Relaxed crystal structures

LiZr2S4 (P2/m), relaxed in r2SCAN:
{"group": "P2/m", "cell": {"a": 6.296, "b": 3.641, "c": 6.551, "beta": 108.29}, "sites": [["Li", "1a", 0, 0, 0], ["Zr", "1f", 0, 0.5, 0.5], ["Zr", "1g", 0.5, 0, 0.5], ["S", "2m", 0.2454, 0, 0.7405], ["S", "2n", 0.2531, 0.5, 0.2549]]}

Li2S (Fm-3m), relaxed in LDA:
{"group": "Fm-3m", "cell": {"a": 5.567}, "sites": [["S", "4a", 0, 0, 0], ["Li", "8c", 0.25, 0.25, 0.25]]}

Li2S2 (P42/mnm), relaxed in r2SCAN:
{"group": "P4_2/mnm", "cell": {"a": 5.055, "c": 6.058}, "sites": [["S", "4f", 0.1477, 0.1477, 0], ["Li", "4d", 0, 0.5, 0.25]]}
